Relaxed surfaces of PdNi3B2 (Fmm2)

Miller indices refer to the conventional cell with roughly a = 4.3 Å, b = 7.3 Å, c = 7.2 Å. A slab's termination, or an adsorbate's site, needn't be the most stable one. Unless it was free, the lattice is the bulk crystal's, which may come from another functional.

A (100) slab (8 B, 12 Ni and 4 Pd atoms), relaxed in r2SCAN:
24
Lattice="5.0636 0 0 -0.0646 5.0632 0 0 0 23.0612" pbc="T T F"
B 2.684 0.028 7.58
Pd 0.861 0.95 7.921
Ni 1.728 3.522 8.311
Ni 4.17 4.234 8.326
Ni 3.363 1.678 8.364
B 0.022 2.577 9.075
B 2.547 0.053 9.432
Ni 1.481 1.672 10.291
Ni 0.793 4.141 10.417
Ni 4.192 0.823 10.48
Pd 3.38 3.284 10.508
B 2.537 0.024 11.377
B -0.027 2.555 11.684
Pd 0.881 0.752 12.554
Ni 3.357 1.61 12.644
Ni 1.628 3.355 12.581
Ni 3.98 4.203 12.771
B -0.017 2.584 13.629
B 2.586 0.045 13.986
Ni 1.671 1.703 14.735
Ni 0.799 4.21 14.697
Ni 4.292 0.99 14.75
Pd 3.361 3.481 15.14
B 0.12 2.56 15.481

A (100) slab with H2O added as an adsorbate (16 B, 2 H, 24 Ni, 1 O and 8 Pd atoms), relaxed in r2SCAN with the first 26 atoms held:
51
Lattice="4.999 5.0632 0 -5.1281 5.0632 0 0 0 23.0612" pbc="T T F"
B -2.444 5.092 6.33
B 2.62 5.092 6.33
Pd 0.861 0.95 6.671
Pd 0.797 6.013 6.671
Ni -3.336 3.522 7.061
Ni 1.728 3.522 7.061
Ni -0.894 4.234 7.076
Ni 4.17 4.234 7.076
Ni -1.766 6.741 7.114
Ni 3.298 6.741 7.114
B 0.022 2.577 7.825
B -0.043 7.64 7.825
B -2.581 5.116 8.182
B 2.482 5.116 8.182
Ni 1.481 1.672 9.041
Ni 1.416 6.735 9.041
Ni 0.793 4.141 9.167
Ni -0.936 5.886 9.23
Ni 4.127 5.886 9.23
Ni 0.729 9.204 9.167
Pd -1.683 3.284 9.258
Pd -1.748 8.347 9.258
B -2.591 5.087 10.127
B 2.473 5.087 10.127
B -0.027 2.555 10.434
B -0.091 7.618 10.434
Ni 1.626 3.35 11.318
Pd -4.25 5.808 11.302
Pd 0.811 5.814 11.298
Ni 1.555 8.407 11.321
Ni -1.77 6.666 11.398
Ni 3.294 6.663 11.391
Ni -1.093 4.199 11.527
Ni 3.965 4.175 11.567
B -0.003 2.592 12.368
B -0.086 7.66 12.389
B 2.536 5.106 12.731
B -2.518 5.141 12.757
Ni -4.232 4.234 13.44
Ni 0.81 4.227 13.43
Ni -0.75 1.013 13.492
Ni 1.701 1.751 13.465
Ni -0.808 6.079 13.505
Ni 1.641 6.775 13.465
Pd -1.691 3.508 13.914
Pd 3.415 3.545 14.008
B 0.126 2.577 14.217
B 0.109 7.641 14.225
H 1.662 3.69 16.053
O 2.581 3.968 16.192
H 2.539 4.932 16.215

A (100) slab with H2O added as an adsorbate (16 B, 2 H, 24 Ni, 1 O and 8 Pd atoms), relaxed in r2SCAN with the first 26 atoms held:
51
Lattice="4.999 5.0632 0 -5.1281 5.0632 0 0 0 23.0612" pbc="T T F"
B -2.444 5.092 6.33
B 2.62 5.092 6.33
Pd 0.861 0.95 6.671
Pd 0.797 6.013 6.671
Ni -3.336 3.522 7.061
Ni 1.728 3.522 7.061
Ni -0.894 4.234 7.076
Ni 4.17 4.234 7.076
Ni -1.766 6.741 7.114
Ni 3.298 6.741 7.114
B 0.022 2.577 7.825
B -0.043 7.64 7.825
B -2.581 5.116 8.182
B 2.482 5.116 8.182
Ni 1.481 1.672 9.041
Ni 1.416 6.735 9.041
Ni 0.793 4.141 9.167
Ni -0.936 5.886 9.23
Ni 4.127 5.886 9.23
Ni 0.729 9.204 9.167
Pd -1.683 3.284 9.258
Pd -1.748 8.347 9.258
B -2.591 5.087 10.127
B 2.473 5.087 10.127
B -0.027 2.555 10.434
B -0.091 7.618 10.434
Ni -3.431 3.393 11.342
Ni 1.652 3.38 11.32
Pd 0.829 5.832 11.301
Pd -4.178 5.891 11.433
Ni -1.743 6.707 11.383
Ni 3.288 6.698 11.378
Ni -1.077 4.241 11.483
Ni 4.04 4.246 11.46
B -0.105 2.597 12.329
B -0.103 7.61 12.371
B -2.565 5.011 12.689
B 2.498 5.041 12.66
Ni 0.777 4.109 13.42
Ni -0.792 0.901 13.461
Ni -0.841 5.93 13.467
Ni 1.59 6.654 13.532
Ni 0.691 9.138 13.478
Pd 3.291 3.336 13.72
Pd -1.721 3.387 13.823
Ni -3.422 6.384 13.938
B 0.132 2.448 14.144
B 0.001 7.499 14.221
O -2.896 6.086 15.927
H -1.926 6.093 15.893
H -3.14 5.165 16.098

A (100) slab with NH3 added as an adsorbate (16 B, 3 H, 1 N, 24 Ni and 8 Pd atoms), relaxed in r2SCAN with the first 26 atoms held:
52
Lattice="4.999 5.0632 0 -5.1281 5.0632 0 0 0 23.0612" pbc="T T F"
B -2.444 5.092 6.33
B 2.62 5.092 6.33
Pd 0.861 0.95 6.671
Pd 0.797 6.013 6.671
Ni -3.336 3.522 7.061
Ni 1.728 3.522 7.061
Ni -0.894 4.234 7.076
Ni 4.17 4.234 7.076
Ni -1.766 6.741 7.114
Ni 3.298 6.741 7.114
B 0.022 2.577 7.825
B -0.043 7.64 7.825
B -2.581 5.116 8.182
B 2.482 5.116 8.182
Ni 1.481 1.672 9.041
Ni 1.416 6.735 9.041
Ni 0.793 4.141 9.167
Ni -0.936 5.886 9.23
Ni 4.127 5.886 9.23
Ni 0.729 9.204 9.167
Pd -1.683 3.284 9.258
Pd -1.748 8.347 9.258
B -2.591 5.087 10.127
B 2.473 5.087 10.127
B -0.027 2.555 10.434
B -0.091 7.618 10.434
Ni 1.603 3.35 11.33
Pd -4.256 5.815 11.289
Pd 0.843 5.834 11.315
Ni 1.57 8.425 11.337
Ni -1.765 6.689 11.393
Ni 3.309 6.688 11.395
Ni -1.048 4.228 11.469
Ni 3.966 4.212 11.526
B -0.08 7.648 12.385
B -0.013 2.593 12.491
B -2.543 5.128 12.723
B 2.539 5.12 12.793
Ni 1.665 1.729 13.424
Ni 0.814 4.216 13.446
Ni -0.746 0.968 13.488
Ni -4.253 4.206 13.457
Ni -0.839 6.036 13.499
Ni 1.598 6.754 13.522
Pd -1.688 3.434 13.755
Pd 3.36 3.467 13.901
B 0.043 7.616 14.243
B 0.155 2.548 14.425
N 0.303 2.511 16.035
H 1.264 2.257 16.267
H -0.334 1.82 16.427
H 0.096 3.428 16.427

A (100) slab with NH3 added as an adsorbate (16 B, 3 H, 1 N, 24 Ni and 8 Pd atoms), relaxed in r2SCAN with the first 26 atoms held:
52
Lattice="4.999 5.0632 0 -5.1281 5.0632 0 0 0 23.0612" pbc="T T F"
B -2.444 5.092 6.33
B 2.62 5.092 6.33
Pd 0.861 0.95 6.671
Pd 0.797 6.013 6.671
Ni -3.336 3.522 7.061
Ni 1.728 3.522 7.061
Ni -0.894 4.234 7.076
Ni 4.17 4.234 7.076
Ni -1.766 6.741 7.114
Ni 3.298 6.741 7.114
B 0.022 2.577 7.825
B -0.043 7.64 7.825
B -2.581 5.116 8.182
B 2.482 5.116 8.182
Ni 1.481 1.672 9.041
Ni 1.416 6.735 9.041
Ni 0.793 4.141 9.167
Ni -0.936 5.886 9.23
Ni 4.127 5.886 9.23
Ni 0.729 9.204 9.167
Pd -1.683 3.284 9.258
Pd -1.748 8.347 9.258
B -2.591 5.087 10.127
B 2.473 5.087 10.127
B -0.027 2.555 10.434
B -0.091 7.618 10.434
Ni -3.431 3.395 11.344
Ni 1.654 3.383 11.318
Pd 0.83 5.834 11.301
Pd -4.172 5.894 11.449
Ni -1.74 6.708 11.382
Ni 3.286 6.698 11.376
Ni -1.075 4.246 11.478
Ni 4.045 4.247 11.459
B -0.114 2.603 12.323
B -0.106 7.601 12.371
B -2.565 4.996 12.684
B 2.496 5.031 12.655
Ni 0.773 4.108 13.417
Ni -0.798 0.886 13.458
Ni -0.851 5.92 13.471
Ni 1.582 6.636 13.543
Ni 0.684 9.121 13.481
Pd -1.847 8.385 13.717
Pd -1.724 3.368 13.81
Ni -3.42 6.349 13.973
B 0.139 2.436 14.125
B -0.005 7.487 14.223
N -3.008 6.11 15.894
H -2.088 5.694 16
H -3.7 5.489 16.302
H -3.022 6.994 16.391

A (100) slab (16 B, 24 Ni and 8 Pd atoms), relaxed in r2SCAN with the first 26 atoms held:
48
Lattice="4.999 5.0632 0 -5.1281 5.0632 0 0 0 23.0612" pbc="T T F"
B -2.444 5.092 6.33
B 2.62 5.092 6.33
Pd 0.861 0.95 6.671
Pd 0.797 6.013 6.671
Ni -3.336 3.522 7.061
Ni 1.728 3.522 7.061
Ni -0.894 4.234 7.076
Ni 4.17 4.234 7.076
Ni -1.766 6.741 7.114
Ni 3.298 6.741 7.114
B 0.022 2.577 7.825
B -0.043 7.64 7.825
B -2.581 5.116 8.182
B 2.482 5.116 8.182
Ni 1.481 1.672 9.041
Ni 1.416 6.735 9.041
Ni 0.793 4.141 9.167
Ni -0.936 5.886 9.23
Ni 4.127 5.886 9.23
Ni 0.729 9.204 9.167
Pd -1.683 3.284 9.258
Pd -1.748 8.347 9.258
B -2.591 5.087 10.127
B 2.473 5.087 10.127
B -0.027 2.555 10.434
B -0.091 7.618 10.434
Ni 1.629 3.357 11.33
Pd -4.249 5.818 11.302
Pd 0.818 5.819 11.303
Ni 1.566 8.421 11.333
Ni -1.771 6.677 11.392
Ni 3.293 6.673 11.393
Ni -1.078 4.207 11.512
Ni 3.983 4.204 11.518
B -0.019 2.58 12.376
B -0.084 7.644 12.379
B -2.549 5.099 12.72
B 2.517 5.1 12.727
Ni 0.796 4.201 13.446
Ni 0.73 9.264 13.448
Ni -0.776 0.981 13.497
Ni 1.668 1.691 13.487
Ni -0.844 6.045 13.496
Ni 1.599 6.751 13.493
Pd -1.71 3.471 13.872
Pd 3.355 3.472 13.882
B 0.114 2.551 14.226
B 0.048 7.613 14.229
